Relaxed surfaces of Ta2MoO6 (P-31m)

Miller indices refer to the conventional cell with roughly a = 5.2 Å, c = 4.7 Å. A slab's termination, or an adsorbate's site, needn't be the most stable one. Unless it was free, the lattice is the bulk crystal's, which may come from another functional.

A (0001) slab (4 Mo, 24 O and 8 Ta atoms), relaxed in r2SCAN+U with the first 14 atoms held:
36
Lattice="5.2034 0 0 0 8.9088 0 0 0 24.1481" pbc="T T F"
O 4.27 1.537 9.572
O 1.668 2.918 9.572
O 1.668 5.991 9.572
O 4.27 7.372 9.572
O 1.746 0 9.668
O 4.348 4.454 9.668
Mo 5.144 0 10.824
Mo 2.542 4.454 10.824
O 3.339 0 11.98
O 0.737 4.454 11.98
O 0.815 1.537 12.076
O 3.416 2.918 12.076
O 3.416 5.991 12.076
O 0.815 7.372 12.076
Mo 2.508 4.453 6.091
O 3.17 0.002 7.44
O 0.939 1.709 7.443
O 3.52 2.807 7.445
O 0.547 4.455 7.421
O 3.524 6.099 7.444
O 0.937 7.199 7.443
Ta 2.532 7.436 8.449
Ta 2.526 1.469 8.465
Ta 5.143 2.951 8.513
Ta 5.15 5.956 8.526
Ta 2.538 1.502 13.123
Ta 2.541 7.406 13.132
Ta 5.155 2.983 13.196
Ta 5.159 5.924 13.185
O 1.937 0.001 14.227
O 4.163 1.645 14.203
O 1.545 2.744 14.205
O 4.516 4.456 14.208
O 1.545 6.163 14.205
O 4.166 7.261 14.203
Mo 5.178 8.907 15.556

A (0001) slab with H added as an adsorbate (1 H, 4 Mo, 24 O and 8 Ta atoms, net moment 1 μB), relaxed in r2SCAN+U with the first 11 atoms held:
37
Lattice="5.2034 0 0 0 8.9088 0 0 0 24.1481" pbc="T T F"
Mo 2.508 4.453 6.091
O 3.17 0.002 7.441
O 0.939 1.709 7.444
O 3.52 2.807 7.446
O 0.547 4.455 7.422
O 3.524 6.099 7.445
O 0.937 7.199 7.444
Ta 2.532 7.436 8.45
Ta 2.526 1.469 8.466
Ta 5.143 2.951 8.514
Ta 5.15 5.956 8.527
O 4.236 1.544 9.599
O 1.634 2.927 9.617
O 4.339 4.454 9.626
O 1.638 5.98 9.618
O 4.234 7.364 9.597
O 1.749 8.907 9.599
Mo 5.129 8.907 10.781
Mo 2.552 4.452 10.851
O 0.828 1.49 12.044
O 0.827 7.413 12.04
O 3.407 8.907 12.015
O 3.436 2.92 12.067
O 0.699 4.452 12.061
O 3.434 5.983 12.072
Ta 5.179 2.894 13.098
Ta 5.182 6.012 13.099
Ta 2.557 1.419 13.187
Ta 2.559 7.486 13.184
O 4.172 1.651 14.219
O 1.533 2.79 14.16
O 4.416 4.451 14.249
O 1.529 6.12 14.166
O 4.169 7.248 14.221
O 1.908 8.907 14.401
H 3.492 4.454 14.536
Mo 0.07 -0.001 15.739

A (0001) slab with H added as an adsorbate (1 H, 4 Mo, 24 O and 8 Ta atoms, net moment 1 μB), relaxed in r2SCAN+U with the first 11 atoms held:
37
Lattice="5.2034 0 0 0 8.9088 0 0 0 24.1481" pbc="T T F"
Mo 2.508 4.453 6.091
O 3.17 0.002 7.441
O 0.939 1.709 7.444
O 3.52 2.807 7.446
O 0.547 4.455 7.422
O 3.524 6.099 7.445
O 0.937 7.199 7.444
Ta 2.532 7.436 8.45
Ta 2.526 1.469 8.466
Ta 5.143 2.951 8.514
Ta 5.15 5.956 8.527
O 1.73 0 9.595
O 4.233 1.545 9.598
O 1.643 2.932 9.609
O 4.35 4.455 9.627
O 1.646 5.972 9.613
O 4.232 7.368 9.597
Mo 5.124 0.006 10.793
Mo 2.553 4.435 10.841
O 0.841 1.526 12.022
O 3.468 2.908 12.05
O 0.797 7.37 11.995
O 3.339 8.887 11.971
O 0.77 4.439 12.068
O 3.446 5.994 12.088
Ta 2.431 7.44 13.041
Ta 2.543 1.479 13.104
Ta 5.154 5.818 13.161
Ta 5.146 2.874 13.262
O 4.167 1.562 14.175
O 1.573 2.716 14.206
O 4.496 4.413 14.214
O 1.494 6.199 14.183
O 4.134 7.261 14.212
O 1.935 8.887 14.202
H 4.472 7.896 14.865
Mo 1.286 0.052 16.586

A (0001) slab with H added as an adsorbate (1 H, 4 Mo, 24 O and 8 Ta atoms, net moment 1 μB), relaxed in r2SCAN+U with the first 11 atoms held:
37
Lattice="5.2034 0 0 0 8.9088 0 0 0 24.1481" pbc="T T F"
Mo 2.508 4.453 6.091
O 3.17 0.002 7.441
O 0.939 1.709 7.444
O 3.52 2.807 7.446
O 0.547 4.455 7.422
O 3.524 6.099 7.445
O 0.937 7.199 7.444
Ta 2.532 7.436 8.45
Ta 2.526 1.469 8.466
Ta 5.143 2.951 8.514
Ta 5.15 5.956 8.527
O 4.24 1.533 9.598
O 1.636 2.924 9.611
O 4.348 4.454 9.616
O 1.641 5.983 9.613
O 4.238 7.374 9.597
O 1.733 8.908 9.601
Mo 5.154 -0.001 10.815
Mo 2.542 4.452 10.823
O 0.856 1.518 12.041
O 3.482 2.936 12.015
O 3.486 5.964 12.018
O 0.855 7.389 12.041
O 3.331 8.906 11.994
O 0.781 4.45 12.088
Ta 2.592 1.553 13.034
Ta 2.596 7.351 13.032
Ta 5.191 2.97 13.258
Ta 5.196 5.938 13.26
O 4.176 1.609 14.161
O 1.601 2.716 14.201
O 4.527 4.454 14.243
O 1.607 6.185 14.198
O 4.177 7.295 14.163
O 1.969 8.905 14.286
H 2.379 8.904 15.184
Mo 4.8 0.005 16.139

A (0001) slab with H added as an adsorbate (1 H, 4 Mo, 24 O and 8 Ta atoms, net moment 3 μB), relaxed in r2SCAN+U with the first 11 atoms held:
37
Lattice="5.2034 0 0 0 8.9088 0 0 0 24.1481" pbc="T T F"
Mo 2.508 4.453 6.091
O 3.17 0.002 7.441
O 0.939 1.709 7.444
O 3.52 2.807 7.446
O 0.547 4.455 7.422
O 3.524 6.099 7.445
O 0.937 7.199 7.444
Ta 2.532 7.436 8.45
Ta 2.526 1.469 8.466
Ta 5.143 2.951 8.514
Ta 5.15 5.956 8.527
O 1.726 0 9.595
O 4.237 1.537 9.599
O 1.642 2.933 9.605
O 4.35 4.454 9.621
O 1.645 5.976 9.609
O 4.234 7.37 9.597
Mo 2.545 4.452 10.829
Mo 5.143 8.906 10.807
O 0.845 1.541 12.002
O 3.453 2.923 12.044
O 3.474 5.982 12.046
O 0.85 7.371 12.01
O 3.328 8.903 11.987
O 0.767 4.449 12.063
Ta 2.538 1.501 13.081
Ta 2.546 7.391 13.072
Ta 5.16 2.965 13.203
Ta 5.18 5.919 13.213
O 4.188 1.577 14.152
O 1.551 2.704 14.199
O 4.507 4.448 14.198
O 1.587 6.151 14.172
O 4.2 7.334 14.158
O 1.876 8.904 14.166
Mo 0.058 8.803 15.413
H 0.7 7.819 16.692

A (0001) slab with H added as an adsorbate (1 H, 4 Mo, 24 O and 8 Ta atoms, net moment 1 μB), relaxed in r2SCAN+U with the first 11 atoms held:
37
Lattice="5.2034 0 0 0 8.9088 0 0 0 24.1481" pbc="T T F"
Mo 2.508 4.453 6.091
O 3.17 0.002 7.441
O 0.939 1.709 7.444
O 3.52 2.807 7.446
O 0.547 4.455 7.422
O 3.524 6.099 7.445
O 0.937 7.199 7.444
Ta 2.532 7.436 8.45
Ta 2.526 1.469 8.466
Ta 5.143 2.951 8.514
Ta 5.15 5.956 8.527
O 4.239 1.534 9.599
O 1.643 2.933 9.603
O 4.35 4.455 9.62
O 1.644 5.979 9.608
O 4.234 7.37 9.598
O 1.725 8.908 9.596
Mo 2.543 4.46 10.825
Mo 5.148 8.901 10.812
O 0.879 1.537 11.992
O 3.478 2.928 12.031
O 0.83 7.366 12.027
O 3.327 8.886 12.003
O 0.767 4.457 12.052
O 3.437 5.982 12.053
Ta 2.59 1.507 13.047
Ta 2.52 7.385 13.136
Ta 0.008 2.984 13.188
Ta 5.13 5.943 13.211
O 4.225 1.572 14.129
O 1.876 0.022 14.18
O 1.596 2.717 14.177
O 4.517 4.432 14.197
O 1.538 6.168 14.205
O 4.159 7.29 14.18
Mo 0.232 0.138 15.566
H 1.092 8.192 16.819

A (0001) slab with H added as an adsorbate (1 H, 4 Mo, 24 O and 8 Ta atoms, net moment 1 μB), relaxed in r2SCAN+U with the first 11 atoms held:
37
Lattice="5.2034 0 0 0 8.9088 0 0 0 24.1481" pbc="T T F"
Mo 2.508 4.453 6.091
O 3.17 0.002 7.441
O 0.939 1.709 7.444
O 3.52 2.807 7.446
O 0.547 4.455 7.422
O 3.524 6.099 7.445
O 0.937 7.199 7.444
Ta 2.532 7.436 8.45
Ta 2.526 1.469 8.466
Ta 5.143 2.951 8.514
Ta 5.15 5.956 8.527
O 4.24 1.537 9.596
O 1.633 2.92 9.615
O 4.34 4.453 9.621
O 1.636 5.979 9.613
O 4.242 7.374 9.6
O 1.755 8.906 9.606
Mo 5.15 0.019 10.803
Mo 2.521 4.437 10.837
O 3.433 0.038 12.006
O 3.398 5.995 12.033
O 0.816 1.529 12.065
O 3.433 2.939 12.074
O 0.734 4.479 12.053
O 0.833 7.398 12.087
Ta 2.493 1.476 13.148
Ta 5.022 5.933 13.067
Ta 2.516 7.597 13.115
Ta 5.109 2.965 13.234
O 4.143 1.648 14.235
O 1.534 2.807 14.2
O 4.486 4.502 14.203
O 4.146 7.27 14.172
O 1.542 6.127 14.256
O 1.922 0.02 14.408
H 1.992 5.323 14.552
Mo 5.181 8.88 15.639

A (0001) slab with H added as an adsorbate (1 H, 4 Mo, 24 O and 8 Ta atoms, net moment 1 μB), relaxed in r2SCAN+U with the first 11 atoms held:
37
Lattice="5.2034 0 0 0 8.9088 0 0 0 24.1481" pbc="T T F"
Mo 2.508 4.453 6.091
O 3.17 0.002 7.441
O 0.939 1.709 7.444
O 3.52 2.807 7.446
O 0.547 4.455 7.422
O 3.524 6.099 7.445
O 0.937 7.199 7.444
Ta 2.532 7.436 8.45
Ta 2.526 1.469 8.466
Ta 5.143 2.951 8.514
Ta 5.15 5.956 8.527
O 4.237 1.535 9.605
O 1.641 2.925 9.605
O 4.374 4.453 9.623
O 1.644 5.982 9.605
O 4.236 7.372 9.605
O 1.719 8.907 9.603
Mo 2.546 4.453 10.796
Mo 5.131 8.907 10.838
O 0.807 4.452 11.984
O 3.313 8.906 12.049
O 0.809 1.53 12.07
O 3.438 2.935 12.057
O 3.439 5.971 12.057
O 0.808 7.375 12.072
Ta 5.157 3.029 13.142
Ta 5.154 5.876 13.14
Ta 2.537 1.513 13.154
Ta 2.535 7.392 13.159
O 4.132 1.68 14.222
O 1.525 2.803 14.204
O 1.524 6.1 14.204
O 4.13 7.222 14.226
O 1.914 8.907 14.235
O 4.281 4.452 14.358
H 3.409 4.451 14.777
Mo 5.117 8.907 15.49

A (0001) slab (4 Mo, 24 O and 8 Ta atoms), relaxed in r2SCAN+U with the first 11 atoms held:
36
Lattice="5.2034 0 0 0 8.9088 0 0 0 24.1481" pbc="T T F"
Mo 2.508 4.453 6.091
O 3.17 0.002 7.441
O 0.939 1.709 7.444
O 3.52 2.807 7.446
O 0.547 4.455 7.422
O 3.524 6.099 7.445
O 0.937 7.199 7.444
Ta 2.532 7.436 8.45
Ta 2.526 1.469 8.466
Ta 5.143 2.951 8.514
Ta 5.15 5.956 8.527
O 4.237 1.535 9.597
O 1.64 2.933 9.608
O 4.349 4.454 9.621
O 1.643 5.975 9.607
O 4.236 7.372 9.597
O 1.728 8.907 9.597
Mo 2.548 4.453 10.828
Mo 5.144 8.907 10.81
O 0.849 1.524 12.024
O 3.463 2.921 12.041
O 3.462 5.986 12.041
O 0.849 7.381 12.025
O 3.347 8.906 12.009
O 0.77 4.452 12.055
Ta 2.546 1.503 13.099
Ta 2.545 7.401 13.112
Ta 5.163 2.976 13.197
Ta 5.162 5.929 13.186
O 1.941 0 14.202
O 4.175 1.636 14.189
O 1.559 2.727 14.198
O 4.518 4.454 14.202
O 1.555 6.176 14.198
O 4.176 7.268 14.19
Mo 5.193 8.906 15.548

A (0001) slab (8 Mo, 48 O and 16 Ta atoms), relaxed in r2SCAN+U with the first 28 atoms held:
72
Lattice="5.2034 8.9088 0 -5.2034 8.9088 0 0 0 24.1481" pbc="T T F"
O 1.668 2.918 9.572
O 1.668 5.991 9.572
O -0.933 7.372 9.572
O 4.27 7.372 9.572
O -0.933 10.445 9.572
O 4.27 10.445 9.572
O 1.668 11.827 9.572
O 1.668 14.9 9.572
O -0.856 4.454 9.668
O -3.458 8.909 9.668
O 1.746 8.909 9.668
O -0.856 13.363 9.668
Mo 2.542 4.454 10.824
Mo -0.059 8.909 10.824
Mo 5.144 8.909 10.824
Mo 2.542 13.363 10.824
O 0.737 4.454 11.98
O -1.865 8.909 11.98
O 3.339 8.909 11.98
O 0.737 13.363 11.98
O 0.815 1.537 12.076
O -1.787 5.991 12.076
O 3.416 5.991 12.076
O 0.815 7.372 12.076
O 0.815 10.445 12.076
O -1.787 11.827 12.076
O 3.416 11.827 12.076
O 0.815 16.281 12.076
Mo 2.503 4.454 6.092
Mo 2.503 13.363 6.092
O 0.936 1.711 7.443
O 0.546 4.454 7.42
O -1.682 6.101 7.445
O 3.521 6.101 7.445
O 0.939 7.2 7.443
O -2.034 8.908 7.44
O 3.169 8.908 7.44
O 0.937 10.619 7.443
O -1.681 11.718 7.445
O 3.522 11.718 7.445
O 0.546 13.363 7.42
O 0.938 16.109 7.443
Ta -0.058 2.953 8.524
Ta -0.056 5.958 8.516
Ta -2.674 7.439 8.461
Ta 2.53 7.439 8.461
Ta -2.676 10.38 8.454
Ta 2.528 10.38 8.454
Ta -0.058 11.861 8.524
Ta -0.057 14.866 8.516
Ta -2.664 7.407 13.128
Ta 2.54 7.406 13.128
Ta -2.663 10.412 13.127
Ta 2.54 10.411 13.128
Ta -0.046 2.984 13.191
Ta -0.047 5.925 13.191
Ta -0.046 11.892 13.191
Ta -0.046 14.834 13.191
O 1.545 2.745 14.205
O -0.687 4.454 14.208
O 1.545 6.164 14.205
O -1.039 7.263 14.203
O 4.165 7.263 14.203
O -3.267 8.909 14.228
O 1.937 8.909 14.228
O -1.039 10.555 14.203
O 4.165 10.555 14.202
O 1.545 11.653 14.205
O -0.687 13.363 14.208
O 1.545 15.073 14.205
Mo -0.02 8.909 15.556
Mo 5.183 8.909 15.556

A (0001) slab with H2O added as an adsorbate (2 H, 8 Mo, 49 O and 16 Ta atoms), relaxed in r2SCAN+U with the first 22 atoms held:
75
Lattice="5.2034 8.9088 0 -5.2034 8.9088 0 0 0 24.1481" pbc="T T F"
Mo 2.503 4.454 6.092
Mo 2.503 13.363 6.092
O 0.936 1.711 7.443
O 0.546 4.454 7.42
O -1.682 6.101 7.445
O 3.521 6.101 7.445
O 0.939 7.2 7.443
O -2.034 8.908 7.44
O 3.169 8.908 7.44
O 0.937 10.619 7.443
O -1.681 11.718 7.445
O 3.522 11.718 7.445
O 0.546 13.363 7.42
O 0.938 16.109 7.443
Ta -0.058 2.953 8.524
Ta -0.056 5.958 8.516
Ta -2.674 7.439 8.46
Ta 2.53 7.439 8.461
Ta -2.676 10.38 8.453
Ta 2.528 10.38 8.454
Ta -0.058 11.861 8.524
Ta -0.057 14.866 8.516
O 1.645 2.935 9.609
O -0.849 4.455 9.626
O 1.646 5.973 9.605
O -0.983 7.348 9.597
O 4.238 7.375 9.599
O -3.481 8.911 9.594
O 1.73 8.909 9.596
O -0.968 10.446 9.594
O 4.233 10.452 9.601
O 1.645 11.846 9.614
O -0.848 13.363 9.627
O 1.64 14.888 9.61
Mo 2.556 4.46 10.837
Mo -0.071 8.888 10.791
Mo 5.139 8.921 10.814
Mo 2.559 13.38 10.827
O 0.846 1.537 12.044
O 0.869 7.371 11.992
O -1.883 8.919 11.976
O 3.361 8.939 12.025
O 0.813 10.358 11.998
O -1.719 11.843 12.05
O 0.832 16.31 12.043
O -1.726 2.968 12.068
O 0.791 4.47 12.078
O -1.737 6.001 12.065
O 3.466 5.989 12.067
O 0.8 13.392 12.075
Ta -2.702 7.416 13.07
Ta 2.556 7.462 13.07
Ta -2.641 10.442 13.066
Ta 2.498 10.502 13.094
Ta 0.069 11.869 13.124
Ta -0.005 5.933 13.176
Ta -0.037 2.975 13.256
Ta -0.077 14.819 13.273
O 1.588 2.736 14.209
O -0.665 4.489 14.229
O 1.537 6.255 14.218
O 4.155 7.276 14.218
O -0.991 7.354 14.152
O -3.217 8.925 14.204
O 1.918 8.927 14.182
O -1 10.509 14.17
O 4.163 10.581 14.217
O -0.652 13.331 14.224
O 1.565 15.114 14.219
O 1.507 11.554 14.418
Mo -0.133 8.899 15.313
Mo -5.182 8.927 15.518
H 1.199 11.027 15.796
O 0.809 10.468 16.56
H 0.208 11.062 17.023

A (0001) slab with H2O added as an adsorbate (2 H, 8 Mo, 49 O and 16 Ta atoms), relaxed in r2SCAN+U with the first 22 atoms held:
75
Lattice="5.2034 8.9088 0 -5.2034 8.9088 0 0 0 24.1481" pbc="T T F"
Mo 2.503 4.454 6.092
Mo 2.503 13.363 6.092
O 0.936 1.711 7.443
O 0.546 4.454 7.42
O -1.682 6.101 7.445
O 3.521 6.101 7.445
O 0.939 7.2 7.443
O -2.034 8.908 7.44
O 3.169 8.908 7.44
O 0.937 10.619 7.443
O -1.681 11.718 7.445
O 3.522 11.718 7.445
O 0.546 13.363 7.42
O 0.938 16.109 7.443
Ta -0.058 2.953 8.524
Ta -0.056 5.958 8.516
Ta -2.674 7.439 8.46
Ta 2.53 7.439 8.461
Ta -2.676 10.38 8.453
Ta 2.528 10.38 8.454
Ta -0.058 11.861 8.524
Ta -0.057 14.866 8.516
O 1.643 2.934 9.605
O -0.853 4.456 9.623
O 1.641 5.98 9.607
O -0.966 7.372 9.598
O 4.237 7.372 9.596
O -3.476 8.91 9.597
O 1.727 8.91 9.598
O -0.965 10.443 9.596
O 4.236 10.446 9.597
O 1.644 11.844 9.606
O -0.854 13.364 9.622
O 1.643 14.886 9.607
Mo 2.546 4.458 10.826
Mo -0.06 8.903 10.809
Mo 5.143 8.91 10.807
Mo 2.548 13.362 10.83
O 0.834 1.535 12.019
O 3.473 5.98 12.042
O 0.848 7.373 12.025
O -1.862 8.907 12
O 3.35 8.908 12.006
O 0.855 10.445 12.015
O -1.748 11.835 12.026
O 0.848 16.288 12.026
O 0.764 4.455 12.056
O -1.735 5.991 12.053
O 3.443 11.829 12.051
O 0.778 13.357 12.06
Ta -2.671 7.403 13.087
Ta 2.545 7.4 13.106
Ta -2.662 10.413 13.112
Ta 2.543 10.391 13.115
Ta -0.051 2.973 13.183
Ta -0.034 5.925 13.203
Ta -0.055 11.869 13.161
Ta -0.044 14.828 13.208
O 1.547 2.728 14.195
O -0.693 4.451 14.202
O 1.567 6.159 14.193
O -1.024 7.285 14.205
O 4.176 7.268 14.192
O -3.275 8.904 14.188
O 1.915 8.893 14.182
O -1.034 10.538 14.162
O 4.164 10.545 14.197
O 1.527 11.597 14.243
O -0.671 13.344 14.211
O 1.562 15.086 14.198
Mo -0.165 8.719 15.618
Mo -5.197 8.908 15.574
H 1.199 10.993 15.892
O 0.872 10.447 16.645
H 0.318 11.033 17.168

A (0001) slab with NH3 added as an adsorbate (3 H, 8 Mo, 1 N, 48 O and 16 Ta atoms), relaxed in r2SCAN+U with the first 22 atoms held:
76
Lattice="5.2034 8.9088 0 -5.2034 8.9088 0 0 0 24.1481" pbc="T T F"
Mo 2.503 4.454 6.092
Mo 2.503 13.363 6.092
O 0.936 1.711 7.443
O 0.546 4.454 7.42
O -1.682 6.101 7.445
O 3.521 6.101 7.445
O 0.939 7.2 7.443
O -2.034 8.908 7.44
O 3.169 8.908 7.44
O 0.937 10.619 7.443
O -1.681 11.718 7.445
O 3.522 11.718 7.445
O 0.546 13.363 7.42
O 0.938 16.109 7.443
Ta -0.058 2.953 8.524
Ta -0.056 5.958 8.516
Ta -2.674 7.439 8.46
Ta 2.53 7.439 8.461
Ta -2.676 10.38 8.453
Ta 2.528 10.38 8.454
Ta -0.058 11.861 8.524
Ta -0.057 14.866 8.516
O 1.643 2.934 9.605
O -0.853 4.455 9.623
O 1.641 5.979 9.606
O -0.967 7.371 9.598
O 4.238 7.372 9.596
O -3.477 8.91 9.596
O 1.729 8.91 9.598
O -0.965 10.443 9.595
O 4.235 10.447 9.597
O 1.644 11.843 9.606
O -0.854 13.364 9.622
O 1.643 14.884 9.607
Mo 2.547 4.458 10.826
Mo -0.058 8.905 10.809
Mo 5.14 8.911 10.807
Mo 2.548 13.359 10.829
O 0.835 1.533 12.021
O 3.468 5.988 12.041
O 0.851 7.373 12.023
O -1.863 8.907 11.995
O 3.352 8.91 12.011
O 0.85 10.442 12.019
O -1.745 11.838 12.028
O 0.848 16.293 12.024
O 0.767 4.448 12.057
O -1.736 5.988 12.051
O 3.453 11.826 12.05
O 0.772 13.365 12.054
Ta -2.665 7.402 13.095
Ta 2.546 7.408 13.124
Ta -2.659 10.416 13.092
Ta 2.532 10.397 13.11
Ta -0.054 2.968 13.198
Ta -0.028 5.922 13.184
Ta -0.051 11.875 13.187
Ta -0.045 14.831 13.181
O 1.55 2.72 14.197
O -0.689 4.455 14.203
O 1.565 6.16 14.194
O -1.017 7.284 14.192
O 4.178 7.268 14.194
O -3.256 8.907 14.19
O 1.906 8.902 14.187
O -1.033 10.54 14.164
O 4.16 10.545 14.206
O 1.541 11.623 14.224
O -0.678 13.358 14.207
O 1.555 15.091 14.194
Mo -5.186 8.905 15.545
Mo -0.199 8.724 15.638
H 1.208 11 16.283
N 0.659 10.405 16.903
H -0.075 10.984 17.295
H 1.256 10.111 17.666

A (0001) slab with NH3 added as an adsorbate (3 H, 8 Mo, 1 N, 48 O and 16 Ta atoms), relaxed in r2SCAN+U with the first 22 atoms held:
76
Lattice="5.2034 8.9088 0 -5.2034 8.9088 0 0 0 24.1481" pbc="T T F"
Mo 2.503 4.454 6.092
Mo 2.503 13.363 6.092
O 0.936 1.711 7.443
O 0.546 4.454 7.42
O -1.682 6.101 7.445
O 3.521 6.101 7.445
O 0.939 7.2 7.443
O -2.034 8.908 7.44
O 3.169 8.908 7.44
O 0.937 10.619 7.443
O -1.681 11.718 7.445
O 3.522 11.718 7.445
O 0.546 13.363 7.42
O 0.938 16.109 7.443
Ta -0.058 2.953 8.524
Ta -0.056 5.958 8.516
Ta -2.674 7.439 8.46
Ta 2.53 7.439 8.461
Ta -2.676 10.38 8.453
Ta 2.528 10.38 8.454
Ta -0.058 11.861 8.524
Ta -0.057 14.866 8.516
O 1.643 2.934 9.605
O -0.853 4.455 9.623
O 1.641 5.98 9.607
O -0.966 7.372 9.598
O 4.237 7.371 9.596
O -3.478 8.91 9.596
O 1.729 8.91 9.598
O -0.964 10.442 9.595
O 4.236 10.447 9.597
O 1.643 11.844 9.606
O -0.855 13.364 9.621
O 1.644 14.884 9.607
Mo 2.547 4.459 10.826
Mo -0.058 8.904 10.809
Mo 5.14 8.911 10.807
Mo 2.548 13.36 10.83
O 0.836 1.531 12.02
O 3.468 5.986 12.043
O 0.848 7.373 12.026
O -1.862 8.906 11.995
O 3.351 8.909 12.01
O 0.854 10.443 12.017
O -1.746 11.835 12.025
O 3.452 11.825 12.049
O 0.846 16.292 12.024
O 0.767 4.453 12.058
O -1.734 5.987 12.052
O 0.771 13.364 12.053
Ta -2.671 7.401 13.081
Ta 2.543 7.408 13.112
Ta -2.658 10.414 13.102
Ta 2.539 10.398 13.122
Ta -0.05 2.972 13.184
Ta -0.031 5.925 13.204
Ta -0.048 11.871 13.168
Ta -0.049 14.828 13.201
O 1.55 2.721 14.195
O -0.689 4.45 14.204
O 1.566 6.163 14.198
O -1.023 7.285 14.197
O 4.174 7.267 14.196
O -3.259 8.904 14.187
O 1.915 8.901 14.189
O -1.03 10.54 14.163
O 4.165 10.548 14.204
O 1.541 11.627 14.218
O -0.676 13.349 14.208
O 1.558 15.089 14.194
Mo -5.188 8.904 15.549
Mo -0.221 8.72 15.658
H 1.15 11.017 16.157
N 0.639 10.456 16.842
H -0.084 11.052 17.228
H 1.275 10.223 17.594

A (0001) slab (8 Mo, 48 O and 16 Ta atoms), relaxed in r2SCAN+U with the first 22 atoms held:
72
Lattice="5.2034 8.9088 0 -5.2034 8.9088 0 0 0 24.1481" pbc="T T F"
Mo 2.503 4.454 6.092
Mo 2.503 13.363 6.092
O 0.936 1.711 7.443
O 0.546 4.454 7.42
O -1.682 6.101 7.445
O 3.521 6.101 7.445
O 0.939 7.2 7.443
O -2.034 8.908 7.44
O 3.169 8.908 7.44
O 0.937 10.619 7.443
O -1.681 11.718 7.445
O 3.522 11.718 7.445
O 0.546 13.363 7.42
O 0.938 16.109 7.443
Ta -0.058 2.953 8.524
Ta -0.056 5.958 8.516
Ta -2.674 7.439 8.46
Ta 2.53 7.439 8.461
Ta -2.676 10.38 8.453
Ta 2.528 10.38 8.454
Ta -0.058 11.861 8.524
Ta -0.057 14.866 8.516
O 1.642 2.933 9.607
O -0.854 4.456 9.622
O 1.643 5.977 9.607
O -0.966 7.373 9.597
O 4.238 7.372 9.597
O -3.476 8.91 9.598
O 1.727 8.91 9.597
O -0.967 10.445 9.596
O 4.237 10.446 9.597
O 1.643 11.842 9.606
O -0.853 13.364 9.622
O 1.643 14.886 9.607
Mo 2.546 4.453 10.827
Mo -0.061 8.907 10.809
Mo 5.143 8.908 10.809
Mo 2.547 13.363 10.827
O 0.846 1.525 12.025
O -1.742 5.985 12.043
O 3.459 5.985 12.041
O 0.844 7.379 12.026
O -1.861 8.906 12.008
O 3.343 8.907 12.005
O 0.846 10.433 12.023
O -1.744 11.827 12.039
O 3.46 11.829 12.04
O 0.845 16.288 12.026
O 0.768 4.453 12.055
O 0.768 13.363 12.054
Ta -2.663 7.399 13.1
Ta 2.542 7.403 13.097
Ta -2.658 10.411 13.108
Ta 2.545 10.415 13.107
Ta -0.04 2.976 13.186
Ta -0.043 5.929 13.202
Ta -0.041 11.884 13.182
Ta -0.045 14.836 13.199
O 1.554 2.726 14.198
O -0.687 4.45 14.204
O 1.556 6.181 14.2
O -1.034 7.268 14.191
O 4.17 7.269 14.189
O -3.264 8.906 14.202
O 1.94 8.907 14.201
O -1.028 10.545 14.186
O 4.173 10.546 14.188
O 1.553 11.636 14.197
O -0.689 13.358 14.201
O 1.554 15.087 14.2
Mo -0.005 8.907 15.541
Mo 5.196 8.907 15.544
